Relaxed structures from a DFT study of gaseous WOF4(NHMe2); name: (dimethylamine)tetrafluorooxotungsten

They can include metastable forms and fragments. An ion may have rearranged or come apart. Learned potentials proposed many of the starting structures.

The neutral form of WOF4(NHMe2) (2 C, 4 F, 7 H, 1 N, 1 O and 1 W atoms, singlet), relaxed in ωB97X-D3(BJ):
16
pbc="F F F"
W 1.171 0.977 -1.084
O 2.231 1.94 -1.96
F 1.886 -0.712 -1.456
F -0.131 0.655 -2.39
F 2.045 0.921 0.562
F 0.046 2.28 -0.365
C -1.673 0.102 0.342
N -0.36 -0.498 0.041
C 0.207 -1.192 1.212
H -2.383 -0.656 0.714
H -1.544 0.879 1.107
H -2.077 0.572 -0.564
H -0.495 -1.188 -0.693
H 1.161 -1.66 0.935
H -0.484 -1.962 1.593
H 0.399 -0.457 2.005

The cation of WOF4(NHMe2) (2 C, 4 F, 7 H, 1 N, 1 O and 1 W atoms, charge +1, doublet), relaxed in ωB97X-D3(BJ):
16
pbc="F F F"
W 1.72 1.903 -1.566
O 1.963 1.126 -3.011
F 2.122 0.638 -0.251
F -0.055 1.391 -1.083
F 3.314 2.708 -1.186
F 0.972 3.523 -1.972
C -2.208 -0.736 1.09
N -0.86 -0.709 0.604
C 0.116 -1.714 0.903
H -2.744 -1.563 0.582
H -2.207 -0.965 2.169
H -2.71 0.215 0.878
H -0.58 0.056 -0.025
H 1.015 -1.223 1.316
H 0.431 -2.191 -0.045
H -0.289 -2.46 1.597

The anion of WOF4(NHMe2) (2 C, 4 F, 7 H, 1 N, 1 O and 1 W atoms, charge -1, doublet), relaxed in ωB97X-D3(BJ):
16
pbc="F F F"
W 1.576 1.045 -0.403
O 2.963 1.978 -0.695
F 0.458 2.213 0.693
F 1.999 0.095 1.25
F 0.411 1.513 -1.919
F 1.972 -0.629 -1.357
C -1.673 0.353 0.128
N -0.451 -0.376 -0.2
C -0.266 -1.584 0.598
H -2.577 -0.281 0.03
H -1.601 0.724 1.16
H -1.754 1.225 -0.534
H -0.446 -0.611 -1.187
H 0.652 -2.088 0.271
H -1.128 -2.277 0.514
H -0.133 -1.299 1.652

The neutral form of WF4(NHMe2) (2 C, 4 F, 7 H, 1 N and 1 W atoms, triplet), relaxed in ωB97X-D3(BJ):
15
pbc="F F F"
W -1.279 0.114 1.254
F -2.281 -1.21 0.357
F -2.388 0.14 2.836
F 0.3 -0.367 2.171
F -1.582 1.92 0.794
C 0.546 -1.271 -0.853
N 0.018 0.082 -0.582
C 1.102 1.084 -0.497
H 1.166 -1.283 -1.765
H -0.293 -1.97 -0.966
H 1.16 -1.584 0.003
H -0.587 0.343 -1.357
H 1.721 1.081 -1.409
H 1.734 0.841 0.367
H 0.662 2.08 -0.352

The cation of WF4(NHMe2) (2 C, 4 F, 7 H, 1 N and 1 W atoms, charge +1, doublet), relaxed in ωB97X-D3(BJ):
15
pbc="F F F"
W -1.27 0.104 1.246
F -2.367 -0.994 0.299
F -2.181 0.072 2.853
F 0.266 -0.347 2.086
F -1.734 1.78 0.712
C 0.55 -1.286 -0.832
N 0.019 0.076 -0.529
C 1.111 1.093 -0.465
H 1.128 -1.266 -1.767
H -0.285 -1.992 -0.939
H 1.207 -1.602 -0.011
H -0.586 0.341 -1.31
H 1.675 1.1 -1.408
H 1.79 0.833 0.358
H 0.679 2.089 -0.295

The anion of WF4(NHMe2) (2 C, 4 F, 7 H, 1 N and 1 W atoms, charge -1, quartet), relaxed in ωB97X-D3(BJ):
15
pbc="F F F"
W 0.673 1.718 1.584
F -0.82 2.831 2.149
F 0.459 2.347 -0.259
F 0.916 1.053 3.395
F 2.156 0.608 0.956
C -1.275 -0.18 -1.149
N 0.105 -0.609 -1.298
C 0.438 -1.71 -0.409
H -1.554 0.057 -0.099
H -1.955 -0.975 -1.507
H -1.451 0.726 -1.747
H 0.709 0.179 -1.088
H -0.115 -2.616 -0.716
H 1.515 -1.923 -0.467
H 0.198 -1.506 0.656

The neutral form of WOF3(NHMe2) (2 C, 3 F, 7 H, 1 N, 1 O and 1 W atoms, doublet), relaxed in ωB97X-D3(BJ):
15
pbc="F F F"
W -0.605 -0.763 -1.49
O -1.945 0.18 -1.87
F -0.292 -1.919 -2.967
F -0.987 -2.309 -0.425
F 1.09 0.048 -1.853
C 0.977 -0.498 1.135
N -0.244 0.081 0.526
C -0.208 1.56 0.516
H 0.884 -1.592 1.157
H 1.114 -0.121 2.161
H 1.842 -0.214 0.523
H -1.04 -0.228 1.081
H -1.162 1.941 0.13
H -0.028 1.953 1.529
H 0.602 1.881 -0.152

The cation of WOF3(NHMe2) (2 C, 3 F, 7 H, 1 N, 1 O and 1 W atoms, charge +1, singlet), relaxed in ωB97X-D3(BJ):
15
pbc="F F F"
W -0.566 -0.813 -1.483
O -1.888 0.093 -1.901
F -0.215 -1.971 -2.846
F -1.166 -2.156 -0.385
F 0.918 0.202 -1.837
C 1.011 -0.517 1.105
N -0.223 0.061 0.486
C -0.204 1.556 0.502
H 0.937 -1.614 1.125
H 1.116 -0.149 2.135
H 1.884 -0.201 0.519
H -1.014 -0.243 1.057
H -1.15 1.937 0.097
H -0.075 1.904 1.537
H 0.634 1.912 -0.11

The anion of WOF3(NHMe2) (2 C, 3 F, 7 H, 1 N, 1 O and 1 W atoms, charge -1, singlet), relaxed in ωB97X-D3(BJ):
15
pbc="F F F"
W 0.455 0.177 -1.802
O -0.9 1.231 -1.912
F 1.672 1 -3.025
F -0.504 -1.601 -1.665
F 2.057 -0.867 -1.172
C -1.468 -0.04 0.677
N -0.062 -0.303 0.356
C 0.858 0.284 1.328
H -2.095 -0.555 -0.061
H -1.653 1.039 0.592
H -1.722 -0.385 1.698
H 0.078 -1.309 0.291
H 0.658 -0.087 2.353
H 1.885 0.038 1.03
H 0.741 1.378 1.312
